Relaxed structures: Im-3m Li(110) on R-3m Bi(0001)

12 cells of Li(110) on 6 of Bi(0001), with [1-1-1] along [1-210]; the film is strained by +3.9% and −0.1% in the plane and −2.1% along its normal. The learned potential PET-MAD placed the film on the substrate, for up to three pairs of terminations. DFT then relaxed up to 6 Å on each side of the interface, with the rest of the substrate held and the rest of the film rigid, and the same atoms of each slab alone.

The interface (Bi36Li60), relaxed in r2SCAN+rVV10:
96
Lattice="-9.0474 0 0 2.2618 -11.7529 0 0 0 34.56" pbc="T T F"
Bi -6.791 -9.137 6.644
Bi -2.268 -9.137 6.644
Bi -4.53 -5.219 6.644
Bi -0.006 -5.219 6.644
Bi -6.792 -1.302 6.644
Bi -2.268 -1.302 6.644
Bi -2.269 -11.746 8.244
Bi 2.254 -11.746 8.244
Bi -4.531 -7.828 8.244
Bi -0.007 -7.828 8.244
Bi -6.793 -3.911 8.244
Bi -2.269 -3.911 8.244
Bi -4.527 -10.448 10.791
Bi -0.003 -10.448 10.791
Bi -6.789 -6.53 10.791
Bi -2.265 -6.53 10.791
Bi -4.527 -2.613 10.791
Bi -0.003 -2.613 10.791
Bi -2.266 -9.111 12.411
Bi -4.557 -5.201 12.425
Bi 0.001 -5.194 12.417
Bi -6.801 -1.301 12.413
Bi -2.236 -1.278 12.431
Bi -6.786 -9.1 12.464
Bi -4.55 -0.021 14.516
Bi -6.716 -11.674 14.724
Bi -0.051 -7.762 14.696
Bi -2.353 -3.95 14.672
Bi -4.369 -7.888 14.777
Bi -6.819 -4.084 14.836
Bi -0.083 -10.447 16.208
Bi -0.109 -2.575 16.278
Bi -4.592 -2.488 16.303
Bi -4.334 -10.477 16.468
Bi -6.712 -6.763 16.487
Bi -2.216 -6.343 16.649
Li -0.171 -7.883 17.891
Li -2.334 -3.716 17.971
Li -6.918 -9.971 18.106
Li -4.054 -7.922 18.129
Li 0.662 -4.791 18.155
Li -5.209 -4.698 18.257
Li -7.332 -1.569 18.307
Li -1.466 -0.882 18.338
Li -1.607 -10.447 18.581
Li -4.456 -1.608 18.922
Li -4.383 -10.611 19.194
Li -6.664 -7.235 19.18
Li -1.761 -6.121 19.958
Li -0.554 -3.081 20.608
Li 0.491 -9.078 20.756
Li -6.557 -3.26 20.797
Li -2.564 -8.941 20.917
Li -4.657 -6.08 20.922
Li -3.467 -3.275 20.922
Li -8.725 -0.157 20.879
Li 1.05 -5.967 21.05
Li -2.71 -0.24 20.962
Li -5.585 -8.99 21.086
Li -5.664 -0.324 21.153
Li -4.527 -10.503 23.32
Li -1.511 -10.503 23.32
Li 1.505 -10.503 23.32
Li -6.6 -7.565 23.32
Li -3.584 -7.565 23.32
Li -0.569 -7.565 23.32
Li -5.658 -4.626 23.32
Li -2.642 -4.626 23.32
Li 0.374 -4.626 23.32
Li -7.731 -1.688 23.32
Li -4.715 -1.688 23.32
Li -1.699 -1.688 23.32
Li -5.564 -9.033 25.698
Li -2.548 -9.033 25.698
Li 0.468 -9.033 25.698
Li -7.637 -6.095 25.698
Li -4.622 -6.095 25.698
Li -1.606 -6.095 25.698
Li -6.695 -3.157 25.698
Li -3.679 -3.157 25.698
Li -0.663 -3.157 25.698
Li -8.768 -0.218 25.698
Li -5.753 -0.218 25.698
Li -2.737 -0.218 25.698
Li -4.525 -10.498 28.025
Li -1.509 -10.498 28.025
Li 1.506 -10.498 28.025
Li -6.599 -7.559 28.025
Li -3.583 -7.559 28.025
Li -0.567 -7.559 28.025
Li -5.656 -4.621 28.025
Li -2.64 -4.621 28.025
Li 0.376 -4.621 28.025
Li -7.729 -1.683 28.025
Li -4.714 -1.683 28.025
Li -1.698 -1.683 28.025

The strained slab of Im-3m Li(110) alone (Li60), relaxed in r2SCAN+rVV10:
60
Lattice="-9.0474 0 0 2.2618 -11.7529 0 0 0 23.04" pbc="T T F"
Li -4.525 -10.475 6.818
Li -1.509 -10.475 6.818
Li 1.506 -10.475 6.818
Li -6.599 -7.536 6.818
Li -3.583 -7.536 6.818
Li -0.567 -7.536 6.818
Li -5.656 -4.598 6.818
Li -2.64 -4.598 6.818
Li 0.375 -4.598 6.818
Li -7.73 -1.66 6.818
Li -4.714 -1.66 6.818
Li -1.698 -1.66 6.818
Li -5.563 -9.01 9.144
Li -2.547 -9.01 9.144
Li 0.469 -9.01 9.144
Li -7.636 -6.072 9.144
Li -4.62 -6.072 9.144
Li -1.605 -6.072 9.144
Li -6.694 -3.133 9.144
Li -3.678 -3.133 9.144
Li -0.662 -3.133 9.144
Li -8.767 -0.195 9.144
Li -5.751 -0.195 9.144
Li -2.736 -0.195 9.144
Li -4.526 -10.48 11.517
Li -1.51 -10.48 11.517
Li 1.505 -10.48 11.517
Li -6.599 -7.542 11.517
Li -3.584 -7.542 11.517
Li -0.568 -7.542 11.517
Li -5.657 -4.604 11.517
Li -2.641 -4.604 11.517
Li 0.374 -4.604 11.517
Li -7.73 -1.666 11.517
Li -4.715 -1.666 11.517
Li -1.699 -1.666 11.517
Li -5.564 -9.011 13.894
Li -2.548 -9.011 13.894
Li 0.468 -9.011 13.894
Li -7.637 -6.072 13.894
Li -4.621 -6.072 13.894
Li -1.605 -6.072 13.894
Li -6.694 -3.134 13.894
Li -3.679 -3.134 13.894
Li -0.663 -3.134 13.894
Li -8.768 -0.196 13.894
Li -5.752 -0.196 13.894
Li -2.736 -0.196 13.894
Li -4.525 -10.475 16.222
Li -1.509 -10.475 16.222
Li 1.507 -10.475 16.222
Li -6.598 -7.537 16.222
Li -3.582 -7.537 16.222
Li -0.566 -7.537 16.222
Li -5.656 -4.598 16.222
Li -2.64 -4.598 16.222
Li 0.376 -4.598 16.222
Li -7.729 -1.66 16.222
Li -4.713 -1.66 16.222
Li -1.697 -1.66 16.222
